Relaxed structures from a DFT study of an adlayer of atomic P on Pt(111)

They can include metastable forms and reference structures, such as a clean host or a free molecule. Learned potentials proposed many of the starting structures, and made any amorphous part.

A slab (P7Pt76), relaxed in rev-vdW-DF2 with the first 38 atoms held:
83
Lattice="12.1874 0 0 -6.0937 10.5546 0 0 0 22.5" pbc="T T F"
Pt 0 0 6
Pt 4.811 0.555 6
Pt 9.622 1.111 6
Pt 2.245 1.667 6
Pt 7.056 2.222 6
Pt -0.321 2.777 6
Pt 4.49 3.333 6
Pt 9.301 3.889 6
Pt 1.924 4.444 6
Pt 6.735 5 6
Pt -0.641 5.555 6
Pt 4.169 6.111 6
Pt -3.207 6.666 6
Pt 1.604 7.222 6
Pt 6.414 7.777 6
Pt -0.962 8.333 6
Pt 3.849 8.888 6
Pt -3.528 9.444 6
Pt 1.283 9.999 6
Pt 3.207 0.37 8.283
Pt 8.018 0.926 8.283
Pt 0.641 1.481 8.283
Pt 5.452 2.037 8.283
Pt 10.263 2.592 8.283
Pt 2.886 3.148 8.283
Pt 7.697 3.703 8.283
Pt 0.321 4.259 8.283
Pt 5.132 4.814 8.283
Pt -2.245 5.37 8.283
Pt 2.566 5.925 8.283
Pt 7.377 6.481 8.283
Pt 0 7.036 8.283
Pt 4.811 7.592 8.283
Pt -2.566 8.147 8.283
Pt 2.245 8.703 8.283
Pt -5.132 9.258 8.283
Pt -0.321 9.814 8.283
Pt 4.49 10.369 8.283
Pt 3.842 1.843 10.537
Pt 5.769 6.278 10.543
Pt 1.599 0.162 10.57
Pt 6.416 0.723 10.574
Pt 11.228 1.307 10.612
Pt 8.67 2.397 10.567
Pt 1.27 2.951 10.59
Pt 6.088 3.513 10.569
Pt -1.274 4.059 10.604
Pt 3.512 4.622 10.575
Pt 8.344 5.177 10.577
Pt 0.966 5.748 10.565
Pt -1.599 6.832 10.566
Pt 3.206 7.404 10.569
Pt -4.177 7.948 10.564
Pt 0.633 8.517 10.571
Pt 5.439 9.064 10.57
Pt -1.921 9.623 10.571
Pt 2.896 10.204 10.591
Pt 4.823 0.526 12.925
Pt 2.218 1.626 12.903
Pt 6.976 2.203 12.868
Pt 4.469 3.348 12.916
Pt 9.318 3.917 12.925
Pt 1.966 4.466 12.917
Pt 6.757 4.957 12.937
Pt -0.645 5.594 12.918
Pt 4.144 6.081 12.916
Pt -3.206 6.613 12.925
Pt 1.603 7.207 12.925
Pt 6.408 7.754 12.918
Pt -0.939 8.335 12.929
Pt 3.871 8.882 12.929
Pt -3.543 9.423 12.929
Pt 6.143 10.445 12.885
Pt 1.245 10.011 12.954
Pt 9.59 1.099 13.065
Pt -0.304 2.75 13.099
P 3.832 1.84 14.494
P 8.451 2.569 14.528
P 0.394 4.426 14.548
P 5.759 6.264 14.508
P -2.559 8.113 14.505
P 2.24 8.692 14.514
P 11.357 1.052 14.589

A slab (P7Pt76), relaxed in rev-vdW-DF2 with the first 38 atoms held:
83
Lattice="12.1874 0 0 -6.0937 10.5546 0 0 0 22.5" pbc="T T F"
Pt 0 0 6
Pt 4.811 0.555 6
Pt 9.622 1.111 6
Pt 2.245 1.667 6
Pt 7.056 2.222 6
Pt -0.321 2.777 6
Pt 4.49 3.333 6
Pt 9.301 3.889 6
Pt 1.924 4.444 6
Pt 6.735 5 6
Pt -0.641 5.555 6
Pt 4.169 6.111 6
Pt -3.207 6.666 6
Pt 1.604 7.222 6
Pt 6.414 7.777 6
Pt -0.962 8.333 6
Pt 3.849 8.888 6
Pt -3.528 9.444 6
Pt 1.283 9.999 6
Pt 3.207 0.37 8.283
Pt 8.018 0.926 8.283
Pt 0.641 1.481 8.283
Pt 5.452 2.037 8.283
Pt 10.263 2.592 8.283
Pt 2.886 3.148 8.283
Pt 7.697 3.703 8.283
Pt 0.321 4.259 8.283
Pt 5.132 4.814 8.283
Pt -2.245 5.37 8.283
Pt 2.566 5.925 8.283
Pt 7.377 6.481 8.283
Pt 0 7.036 8.283
Pt 4.811 7.592 8.283
Pt -2.566 8.147 8.283
Pt 2.245 8.703 8.283
Pt -5.132 9.258 8.283
Pt -0.321 9.814 8.283
Pt 4.49 10.369 8.283
Pt 8.665 2.411 10.543
Pt 5.77 6.286 10.538
Pt 1.607 0.178 10.598
Pt 6.421 0.731 10.568
Pt 11.238 1.307 10.597
Pt 3.827 1.843 10.572
Pt 1.288 2.94 10.606
Pt 6.098 3.513 10.568
Pt -1.266 4.054 10.6
Pt 3.515 4.615 10.577
Pt 8.35 5.186 10.579
Pt 0.972 5.739 10.566
Pt -1.6 6.838 10.556
Pt 3.205 7.395 10.569
Pt -4.175 7.961 10.565
Pt 0.631 8.512 10.568
Pt 5.443 9.074 10.564
Pt -1.923 9.633 10.571
Pt 2.894 10.191 10.565
Pt 4.873 0.525 12.899
Pt 9.636 1.099 12.919
Pt 7.043 2.21 12.912
Pt 4.529 3.372 12.891
Pt 9.307 3.923 12.931
Pt 1.973 4.439 12.939
Pt 6.774 4.983 12.924
Pt -0.664 5.615 12.886
Pt 4.139 6.079 12.919
Pt -3.218 6.634 12.924
Pt 1.599 7.196 12.93
Pt 6.392 7.777 12.911
Pt -0.94 8.344 12.924
Pt 3.861 8.881 12.924
Pt -3.558 9.439 12.924
Pt 1.271 10.009 12.926
Pt 6.044 10.449 12.902
Pt 2.287 1.627 13.093
Pt -0.338 2.782 13.054
P 4.098 1.883 14.538
P 8.65 2.413 14.501
P 0.362 4.479 14.531
P 5.764 6.273 14.498
P -2.562 8.137 14.498
P 2.24 8.699 14.509
P 0.555 1.254 14.579

A slab (P7Pt76), relaxed in rev-vdW-DF2 with the first 38 atoms held:
83
Lattice="12.1874 0 0 -6.0937 10.5546 0 0 0 22.5" pbc="T T F"
Pt 0 0 6
Pt 4.811 0.555 6
Pt 9.622 1.111 6
Pt 2.245 1.667 6
Pt 7.056 2.222 6
Pt -0.321 2.777 6
Pt 4.49 3.333 6
Pt 9.301 3.889 6
Pt 1.924 4.444 6
Pt 6.735 5 6
Pt -0.641 5.555 6
Pt 4.169 6.111 6
Pt -3.207 6.666 6
Pt 1.604 7.222 6
Pt 6.414 7.777 6
Pt -0.962 8.333 6
Pt 3.849 8.888 6
Pt -3.528 9.444 6
Pt 1.283 9.999 6
Pt 3.207 0.37 8.283
Pt 8.018 0.926 8.283
Pt 0.641 1.481 8.283
Pt 5.452 2.037 8.283
Pt 10.263 2.592 8.283
Pt 2.886 3.148 8.283
Pt 7.697 3.703 8.283
Pt 0.321 4.259 8.283
Pt 5.132 4.814 8.283
Pt -2.245 5.37 8.283
Pt 2.566 5.925 8.283
Pt 7.377 6.481 8.283
Pt 0 7.036 8.283
Pt 4.811 7.592 8.283
Pt -2.566 8.147 8.283
Pt 2.245 8.703 8.283
Pt -5.132 9.258 8.283
Pt -0.321 9.814 8.283
Pt 4.49 10.369 8.283
Pt 3.864 1.844 10.536
Pt 1.295 2.944 10.548
Pt 0.966 5.764 10.543
Pt 1.611 0.167 10.579
Pt 6.428 0.744 10.569
Pt 11.243 1.304 10.571
Pt 8.685 2.414 10.593
Pt 6.122 3.522 10.594
Pt -1.291 4.081 10.577
Pt 3.558 4.635 10.55
Pt 8.35 5.161 10.621
Pt 5.805 6.271 10.582
Pt -1.605 6.859 10.597
Pt 3.221 7.412 10.565
Pt -4.163 7.946 10.56
Pt 0.624 8.525 10.582
Pt 5.467 9.069 10.562
Pt -1.914 9.618 10.601
Pt 2.896 10.191 10.557
Pt 1.954 4.458 12.796
Pt 4.848 0.538 12.922
Pt 9.642 1.137 12.923
Pt 2.245 1.655 12.919
Pt 7.06 2.155 12.896
Pt -0.218 2.76 12.895
Pt 4.482 3.357 12.897
Pt -0.562 5.609 12.878
Pt 4.114 6.103 12.92
Pt -3.232 6.611 12.907
Pt 1.665 7.196 12.925
Pt 6.419 7.81 12.886
Pt 3.861 8.877 12.905
Pt -3.562 9.467 12.928
Pt 1.32 10.035 12.897
Pt 0.06 0.018 12.953
Pt 9.396 3.881 13.115
Pt 6.709 4.997 13.101
Pt -0.942 8.337 13.117
P 3.866 1.862 14.495
P -0.958 4.127 14.536
P 5.641 6.474 14.546
P -2.749 8.101 14.542
P 4.511 10.374 14.502
P 7.666 3.513 14.59
P 0.873 8.555 14.553

A slab (P8Pt76), relaxed in rev-vdW-DF2 with the first 38 atoms held:
84
Lattice="12.1874 0 0 -6.0937 10.5546 0 0 0 22.5" pbc="T T F"
Pt 0 0 6
Pt 4.811 0.555 6
Pt 9.622 1.111 6
Pt 2.245 1.667 6
Pt 7.056 2.222 6
Pt -0.321 2.777 6
Pt 4.49 3.333 6
Pt 9.301 3.889 6
Pt 1.924 4.444 6
Pt 6.735 5 6
Pt -0.641 5.555 6
Pt 4.169 6.111 6
Pt -3.207 6.666 6
Pt 1.604 7.222 6
Pt 6.414 7.777 6
Pt -0.962 8.333 6
Pt 3.849 8.888 6
Pt -3.528 9.444 6
Pt 1.283 9.999 6
Pt 3.207 0.37 8.283
Pt 8.018 0.926 8.283
Pt 0.641 1.481 8.283
Pt 5.452 2.037 8.283
Pt 10.263 2.592 8.283
Pt 2.886 3.148 8.283
Pt 7.697 3.703 8.283
Pt 0.321 4.259 8.283
Pt 5.132 4.814 8.283
Pt -2.245 5.37 8.283
Pt 2.566 5.925 8.283
Pt 7.377 6.481 8.283
Pt 0 7.036 8.283
Pt 4.811 7.592 8.283
Pt -2.566 8.147 8.283
Pt 2.245 8.703 8.283
Pt -5.132 9.258 8.283
Pt -0.321 9.814 8.283
Pt 4.49 10.369 8.283
Pt 3.866 1.853 10.537
Pt -4.162 7.955 10.543
Pt 1.613 0.18 10.577
Pt 6.43 0.75 10.553
Pt 11.251 1.313 10.568
Pt 8.688 2.418 10.586
Pt 1.304 2.967 10.556
Pt 6.114 3.539 10.588
Pt -1.289 4.087 10.579
Pt 3.55 4.651 10.584
Pt 8.347 5.171 10.605
Pt 0.981 5.766 10.57
Pt 5.776 6.278 10.608
Pt -1.592 6.866 10.592
Pt 3.215 7.406 10.613
Pt 0.646 8.505 10.61
Pt 5.462 9.073 10.557
Pt -1.904 9.623 10.588
Pt 2.902 10.188 10.551
Pt 6.453 7.837 12.842
Pt 4.85 0.547 12.911
Pt 9.649 1.137 12.919
Pt 2.246 1.641 12.932
Pt 7.066 2.172 12.875
Pt -0.238 2.748 12.908
Pt 4.506 3.338 12.895
Pt 1.929 4.382 12.853
Pt -0.587 5.607 12.872
Pt -3.219 6.614 12.882
Pt 3.869 8.885 12.906
Pt -3.55 9.48 12.925
Pt 1.323 10.076 12.851
Pt 0.065 0.021 12.956
Pt 9.39 3.872 13.108
Pt 6.751 4.99 13.087
Pt 4.199 6.115 13.079
Pt 1.619 7.267 13.093
Pt -0.971 8.355 13.099
P 3.876 1.847 14.504
P -0.989 4.127 14.543
P -2.767 8.094 14.54
P 4.514 10.375 14.507
P 7.67 3.494 14.597
P 2.486 5.725 14.581
P 5.901 6.53 14.595
P 0.734 8.786 14.602

A slab (P8Pt76), relaxed in rev-vdW-DF2 with the first 38 atoms held:
84
Lattice="12.1874 0 0 -6.0937 10.5546 0 0 0 22.5" pbc="T T F"
Pt 0 0 6
Pt 4.811 0.555 6
Pt 9.622 1.111 6
Pt 2.245 1.667 6
Pt 7.056 2.222 6
Pt -0.321 2.777 6
Pt 4.49 3.333 6
Pt 9.301 3.889 6
Pt 1.924 4.444 6
Pt 6.735 5 6
Pt -0.641 5.555 6
Pt 4.169 6.111 6
Pt -3.207 6.666 6
Pt 1.604 7.222 6
Pt 6.414 7.777 6
Pt -0.962 8.333 6
Pt 3.849 8.888 6
Pt -3.528 9.444 6
Pt 1.283 9.999 6
Pt 3.207 0.37 8.283
Pt 8.018 0.926 8.283
Pt 0.641 1.481 8.283
Pt 5.452 2.037 8.283
Pt 10.263 2.592 8.283
Pt 2.886 3.148 8.283
Pt 7.697 3.703 8.283
Pt 0.321 4.259 8.283
Pt 5.132 4.814 8.283
Pt -2.245 5.37 8.283
Pt 2.566 5.925 8.283
Pt 7.377 6.481 8.283
Pt 0 7.036 8.283
Pt 4.811 7.592 8.283
Pt -2.566 8.147 8.283
Pt 2.245 8.703 8.283
Pt -5.132 9.258 8.283
Pt -0.321 9.814 8.283
Pt 4.49 10.369 8.283
Pt 6.421 0.746 10.55
Pt 3.853 1.852 10.536
Pt -4.165 7.962 10.543
Pt 1.603 0.185 10.569
Pt 11.226 1.305 10.604
Pt 8.694 2.407 10.601
Pt 1.284 2.963 10.562
Pt 6.1 3.534 10.556
Pt -1.279 4.085 10.575
Pt 3.535 4.647 10.582
Pt 8.37 5.171 10.588
Pt 0.983 5.768 10.567
Pt 5.761 6.292 10.572
Pt -1.585 6.876 10.582
Pt 3.21 7.406 10.612
Pt 0.651 8.512 10.61
Pt 5.461 9.07 10.562
Pt -1.906 9.625 10.587
Pt 2.91 10.196 10.566
Pt 6.99 2.244 12.841
Pt 1.333 10.099 12.84
Pt 0.071 0.002 12.933
Pt 4.826 0.553 12.911
Pt 2.213 1.651 12.925
Pt -0.286 2.76 12.938
Pt 4.485 3.35 12.897
Pt 1.907 4.39 12.861
Pt 6.788 4.963 12.902
Pt -0.587 5.634 12.855
Pt -3.209 6.644 12.882
Pt 6.459 7.802 12.876
Pt 3.882 8.853 12.895
Pt -3.549 9.48 12.915
Pt 9.643 1.136 13.111
Pt 9.334 3.948 13.104
Pt 4.236 6.089 13.094
Pt 1.636 7.273 13.093
Pt -0.954 8.375 13.103
P 3.846 1.856 14.497
P -1.013 4.194 14.541
P 6.032 6.325 14.549
P -2.749 8.122 14.543
P 4.622 10.219 14.55
P 8.395 2.421 14.584
P 2.508 5.734 14.576
P 0.76 8.803 14.595

A slab (P8Pt76), relaxed in rev-vdW-DF2 with the first 38 atoms held:
84
Lattice="12.1874 0 0 -6.0937 10.5546 0 0 0 22.5" pbc="T T F"
Pt 0 0 6
Pt 4.811 0.555 6
Pt 9.622 1.111 6
Pt 2.245 1.667 6
Pt 7.056 2.222 6
Pt -0.321 2.777 6
Pt 4.49 3.333 6
Pt 9.301 3.889 6
Pt 1.924 4.444 6
Pt 6.735 5 6
Pt -0.641 5.555 6
Pt 4.169 6.111 6
Pt -3.207 6.666 6
Pt 1.604 7.222 6
Pt 6.414 7.777 6
Pt -0.962 8.333 6
Pt 3.849 8.888 6
Pt -3.528 9.444 6
Pt 1.283 9.999 6
Pt 3.207 0.37 8.283
Pt 8.018 0.926 8.283
Pt 0.641 1.481 8.283
Pt 5.452 2.037 8.283
Pt 10.263 2.592 8.283
Pt 2.886 3.148 8.283
Pt 7.697 3.703 8.283
Pt 0.321 4.259 8.283
Pt 5.132 4.814 8.283
Pt -2.245 5.37 8.283
Pt 2.566 5.925 8.283
Pt 7.377 6.481 8.283
Pt 0 7.036 8.283
Pt 4.811 7.592 8.283
Pt -2.566 8.147 8.283
Pt 2.245 8.703 8.283
Pt -5.132 9.258 8.283
Pt -0.321 9.814 8.283
Pt 4.49 10.369 8.283
Pt 6.094 3.496 10.547
Pt 0.965 5.736 10.547
Pt -1.592 6.859 10.547
Pt 1.607 0.197 10.607
Pt 6.41 0.711 10.594
Pt 11.238 1.28 10.587
Pt 3.84 1.816 10.604
Pt 8.67 2.409 10.597
Pt 1.292 2.961 10.58
Pt -1.302 4.061 10.575
Pt 3.539 4.622 10.554
Pt 8.343 5.173 10.578
Pt 5.781 6.286 10.569
Pt 3.232 7.416 10.562
Pt -4.155 7.946 10.565
Pt 0.66 8.52 10.586
Pt 5.481 9.085 10.589
Pt -1.929 9.635 10.59
Pt 2.874 10.185 10.581
Pt 4.506 3.355 12.843
Pt 9.653 1.131 12.895
Pt 7.02 2.121 12.875
Pt -0.367 2.858 12.877
Pt 1.927 4.436 12.901
Pt 6.715 4.981 12.935
Pt -0.573 5.578 12.871
Pt 4.233 6.091 12.946
Pt -3.206 6.66 12.911
Pt 1.625 7.225 12.905
Pt 6.42 7.652 12.913
Pt -0.97 8.271 12.871
Pt 3.917 8.829 12.896
Pt -3.507 9.412 12.918
Pt 4.787 0.523 13.078
Pt 2.216 1.689 13.065
Pt 9.297 3.851 13.088
Pt 1.346 9.951 13.1
Pt 6.079 10.506 13.058
P 7.489 3.576 14.538
P -2.097 5.518 14.528
P 2.585 5.919 14.501
P -5.037 9.02 14.545
P 3.142 10.182 14.546
P 0.462 1.655 14.58
P 3.927 2.044 14.589
P -0.376 9.595 14.595

A slab (P8Pt76), relaxed in rev-vdW-DF2 with the first 38 atoms held:
84
Lattice="12.1874 0 0 -6.0937 10.5546 0 0 0 22.5" pbc="T T F"
Pt 0 0 6
Pt 4.811 0.555 6
Pt 9.622 1.111 6
Pt 2.245 1.667 6
Pt 7.056 2.222 6
Pt -0.321 2.777 6
Pt 4.49 3.333 6
Pt 9.301 3.889 6
Pt 1.924 4.444 6
Pt 6.735 5 6
Pt -0.641 5.555 6
Pt 4.169 6.111 6
Pt -3.207 6.666 6
Pt 1.604 7.222 6
Pt 6.414 7.777 6
Pt -0.962 8.333 6
Pt 3.849 8.888 6
Pt -3.528 9.444 6
Pt 1.283 9.999 6
Pt 3.207 0.37 8.283
Pt 8.018 0.926 8.283
Pt 0.641 1.481 8.283
Pt 5.452 2.037 8.283
Pt 10.263 2.592 8.283
Pt 2.886 3.148 8.283
Pt 7.697 3.703 8.283
Pt 0.321 4.259 8.283
Pt 5.132 4.814 8.283
Pt -2.245 5.37 8.283
Pt 2.566 5.925 8.283
Pt 7.377 6.481 8.283
Pt 0 7.036 8.283
Pt 4.811 7.592 8.283
Pt -2.566 8.147 8.283
Pt 2.245 8.703 8.283
Pt -5.132 9.258 8.283
Pt -0.321 9.814 8.283
Pt 4.49 10.369 8.283
Pt 0.966 5.753 10.547
Pt -4.159 7.97 10.545
Pt 1.61 0.188 10.577
Pt 6.411 0.738 10.57
Pt 11.221 1.298 10.603
Pt 3.861 1.835 10.58
Pt 8.681 2.399 10.602
Pt 1.281 2.962 10.564
Pt 6.089 3.525 10.554
Pt -1.292 4.076 10.572
Pt 3.526 4.646 10.576
Pt 8.36 5.165 10.58
Pt 5.762 6.289 10.577
Pt -1.589 6.883 10.58
Pt 3.222 7.411 10.589
Pt 0.639 8.519 10.586
Pt 5.471 9.072 10.562
Pt -1.904 9.646 10.61
Pt 2.904 10.192 10.562
Pt 6.974 2.224 12.832
Pt 1.386 10.005 12.847
Pt 2.176 1.675 12.908
Pt -0.315 2.757 12.936
Pt 4.468 3.392 12.878
Pt 1.882 4.424 12.89
Pt 6.768 4.958 12.902
Pt -0.616 5.602 12.858
Pt -3.224 6.619 12.857
Pt 1.601 7.271 12.914
Pt 6.468 7.799 12.88
Pt 3.887 8.846 12.895
Pt -3.519 9.486 12.939
Pt -6.017 10.547 12.938
Pt 4.8 0.596 13.128
Pt 9.628 1.117 13.107
Pt 9.302 3.926 13.1
Pt 4.198 6.119 13.113
Pt -0.935 8.305 13.082
P 3.689 2.063 14.546
P 2.395 5.909 14.536
P 6.005 6.32 14.544
P -2.759 8.062 14.531
P 8.377 2.392 14.582
P -1.053 4.168 14.55
P -0.05 9.849 14.575
P 4.62 10.21 14.55

A slab (P9Pt76), relaxed in rev-vdW-DF2 with the first 38 atoms held:
85
Lattice="12.1874 0 0 -6.0937 10.5546 0 0 0 22.5" pbc="T T F"
Pt 0 0 6
Pt 4.811 0.555 6
Pt 9.622 1.111 6
Pt 2.245 1.667 6
Pt 7.056 2.222 6
Pt -0.321 2.777 6
Pt 4.49 3.333 6
Pt 9.301 3.889 6
Pt 1.924 4.444 6
Pt 6.735 5 6
Pt -0.641 5.555 6
Pt 4.169 6.111 6
Pt -3.207 6.666 6
Pt 1.604 7.222 6
Pt 6.414 7.777 6
Pt -0.962 8.333 6
Pt 3.849 8.888 6
Pt -3.528 9.444 6
Pt 1.283 9.999 6
Pt 3.207 0.37 8.283
Pt 8.018 0.926 8.283
Pt 0.641 1.481 8.283
Pt 5.452 2.037 8.283
Pt 10.263 2.592 8.283
Pt 2.886 3.148 8.283
Pt 7.697 3.703 8.283
Pt 0.321 4.259 8.283
Pt 5.132 4.814 8.283
Pt -2.245 5.37 8.283
Pt 2.566 5.925 8.283
Pt 7.377 6.481 8.283
Pt 0 7.036 8.283
Pt 4.811 7.592 8.283
Pt -2.566 8.147 8.283
Pt 2.245 8.703 8.283
Pt -5.132 9.258 8.283
Pt -0.321 9.814 8.283
Pt 4.49 10.369 8.283
Pt 1.596 0.185 10.54
Pt 8.66 2.415 10.543
Pt 6.394 0.737 10.567
Pt 11.235 1.324 10.564
Pt 3.853 1.846 10.566
Pt 1.277 2.966 10.587
Pt 6.107 3.537 10.584
Pt -1.259 4.101 10.604
Pt 3.537 4.641 10.567
Pt 8.328 5.173 10.6
Pt 0.978 5.756 10.586
Pt 5.775 6.294 10.643
Pt -1.591 6.835 10.563
Pt 3.22 7.389 10.638
Pt -4.175 7.947 10.572
Pt 0.658 8.512 10.564
Pt 5.458 9.032 10.585
Pt -1.928 9.636 10.56
Pt 2.914 10.157 10.568
Pt 0.005 0.019 12.822
Pt 9.571 1.061 12.848
Pt 4.465 3.238 12.842
Pt -1.029 8.412 12.839
Pt 2.206 1.686 12.908
Pt 7.071 2.218 12.875
Pt 9.313 3.884 12.935
Pt 2.014 4.461 12.88
Pt -3.112 6.667 12.851
Pt -3.579 9.405 12.878
Pt 1.291 9.977 12.873
Pt -0.317 2.684 13.041
Pt 1.552 7.236 13.023
Pt 3.824 8.936 13.015
Pt 4.806 0.549 13.123
Pt 6.812 4.912 13.098
Pt -0.656 5.498 13.052
Pt 4.217 6.09 13.105
Pt 6.431 7.754 13.115
P 2.995 0.322 14.541
P 6.613 0.744 14.55
P 10.07 2.473 14.54
P 0.558 4.173 14.57
P 5.069 4.511 14.591
P 7.673 6.463 14.597
P -0.212 7.219 14.558
P 5.523 9.294 14.592
P 3.156 7.421 14.658

A slab (P9Pt76), relaxed in rev-vdW-DF2 with the first 38 atoms held:
85
Lattice="12.1874 0 0 -6.0937 10.5546 0 0 0 22.5" pbc="T T F"
Pt 0 0 6
Pt 4.811 0.555 6
Pt 9.622 1.111 6
Pt 2.245 1.667 6
Pt 7.056 2.222 6
Pt -0.321 2.777 6
Pt 4.49 3.333 6
Pt 9.301 3.889 6
Pt 1.924 4.444 6
Pt 6.735 5 6
Pt -0.641 5.555 6
Pt 4.169 6.111 6
Pt -3.207 6.666 6
Pt 1.604 7.222 6
Pt 6.414 7.777 6
Pt -0.962 8.333 6
Pt 3.849 8.888 6
Pt -3.528 9.444 6
Pt 1.283 9.999 6
Pt 3.207 0.37 8.283
Pt 8.018 0.926 8.283
Pt 0.641 1.481 8.283
Pt 5.452 2.037 8.283
Pt 10.263 2.592 8.283
Pt 2.886 3.148 8.283
Pt 7.697 3.703 8.283
Pt 0.321 4.259 8.283
Pt 5.132 4.814 8.283
Pt -2.245 5.37 8.283
Pt 2.566 5.925 8.283
Pt 7.377 6.481 8.283
Pt 0 7.036 8.283
Pt 4.811 7.592 8.283
Pt -2.566 8.147 8.283
Pt 2.245 8.703 8.283
Pt -5.132 9.258 8.283
Pt -0.321 9.814 8.283
Pt 4.49 10.369 8.283
Pt 1.599 0.179 10.541
Pt 8.669 2.416 10.544
Pt 3.536 4.627 10.534
Pt 6.418 0.72 10.612
Pt 11.228 1.317 10.575
Pt 3.866 1.843 10.566
Pt 1.272 2.947 10.584
Pt 6.121 3.541 10.569
Pt -1.264 4.093 10.61
Pt 8.347 5.193 10.63
Pt 0.965 5.741 10.562
Pt 5.806 6.307 10.598
Pt -1.598 6.834 10.592
Pt 3.235 7.407 10.581
Pt -4.157 7.944 10.589
Pt 0.661 8.532 10.565
Pt 5.452 9.048 10.595
Pt -1.915 9.642 10.573
Pt 2.892 10.167 10.584
Pt 0.004 0.025 12.834
Pt 7.079 2.259 12.838
Pt 2.023 4.417 12.85
Pt 1.621 7.144 12.847
Pt -0.908 8.401 12.83
Pt 9.576 1.043 12.851
Pt 2.203 1.67 12.912
Pt 4.461 3.256 12.852
Pt 9.317 3.905 12.937
Pt 4.184 6.11 12.906
Pt -3.548 9.395 12.867
Pt -3.1 6.664 13.027
Pt 4.788 0.567 13.105
Pt -0.313 2.708 13.083
Pt 6.758 4.927 13.052
Pt -0.56 5.537 13.083
Pt 6.437 7.77 13.061
Pt 3.86 8.861 13.059
Pt 1.273 10.005 13.113
P 2.991 0.307 14.544
P 10.055 2.472 14.535
P 4.929 4.698 14.524
P 6.493 0.977 14.607
P 0.613 4.211 14.588
P 7.474 6.437 14.644
P -1.423 7.073 14.583
P 2.168 8.47 14.591
P 5.547 9.269 14.591

A slab (P9Pt76), relaxed in rev-vdW-DF2 with the first 38 atoms held:
85
Lattice="12.1874 0 0 -6.0937 10.5546 0 0 0 22.5" pbc="T T F"
Pt 0 0 6
Pt 4.811 0.555 6
Pt 9.622 1.111 6
Pt 2.245 1.667 6
Pt 7.056 2.222 6
Pt -0.321 2.777 6
Pt 4.49 3.333 6
Pt 9.301 3.889 6
Pt 1.924 4.444 6
Pt 6.735 5 6
Pt -0.641 5.555 6
Pt 4.169 6.111 6
Pt -3.207 6.666 6
Pt 1.604 7.222 6
Pt 6.414 7.777 6
Pt -0.962 8.333 6
Pt 3.849 8.888 6
Pt -3.528 9.444 6
Pt 1.283 9.999 6
Pt 3.207 0.37 8.283
Pt 8.018 0.926 8.283
Pt 0.641 1.481 8.283
Pt 5.452 2.037 8.283
Pt 10.263 2.592 8.283
Pt 2.886 3.148 8.283
Pt 7.697 3.703 8.283
Pt 0.321 4.259 8.283
Pt 5.132 4.814 8.283
Pt -2.245 5.37 8.283
Pt 2.566 5.925 8.283
Pt 7.377 6.481 8.283
Pt 0 7.036 8.283
Pt 4.811 7.592 8.283
Pt -2.566 8.147 8.283
Pt 2.245 8.703 8.283
Pt -5.132 9.258 8.283
Pt -0.321 9.814 8.283
Pt 4.49 10.369 8.283
Pt 1.605 0.176 10.541
Pt 8.663 2.4 10.545
Pt 3.527 4.625 10.545
Pt 6.413 0.714 10.604
Pt 11.231 1.304 10.574
Pt 3.862 1.84 10.568
Pt 1.272 2.949 10.588
Pt 6.11 3.535 10.575
Pt -1.259 4.087 10.596
Pt 8.342 5.163 10.609
Pt 0.984 5.756 10.585
Pt 5.801 6.295 10.604
Pt -1.577 6.831 10.565
Pt 3.213 7.396 10.619
Pt -4.152 7.944 10.575
Pt 0.669 8.526 10.585
Pt 5.452 9.029 10.584
Pt -1.907 9.629 10.573
Pt 2.895 10.155 10.575
Pt 9.571 0.999 12.849
Pt 7.062 2.246 12.843
Pt -6.059 10.534 12.83
Pt 2.2 1.672 12.915
Pt 4.448 3.274 12.852
Pt 9.294 3.855 12.941
Pt 1.995 4.424 12.881
Pt 4.198 6.105 12.923
Pt -3.061 6.64 12.875
Pt -0.962 8.387 12.868
Pt -3.519 9.385 12.878
Pt -0.335 2.632 13.049
Pt -0.648 5.43 13.015
Pt 1.618 7.141 13.001
Pt 3.937 8.837 13.027
Pt 4.774 0.571 13.084
Pt 6.777 4.918 13.106
Pt 6.518 7.717 13.066
Pt 1.267 9.998 13.06
P 2.991 0.31 14.546
P 10.044 2.427 14.536
P 4.937 4.689 14.54
P -0.188 7.11 14.549
P 6.479 0.94 14.595
P 0.55 4.119 14.574
P 7.701 6.425 14.599
P 2.3 8.651 14.632
P 5.61 9.206 14.587
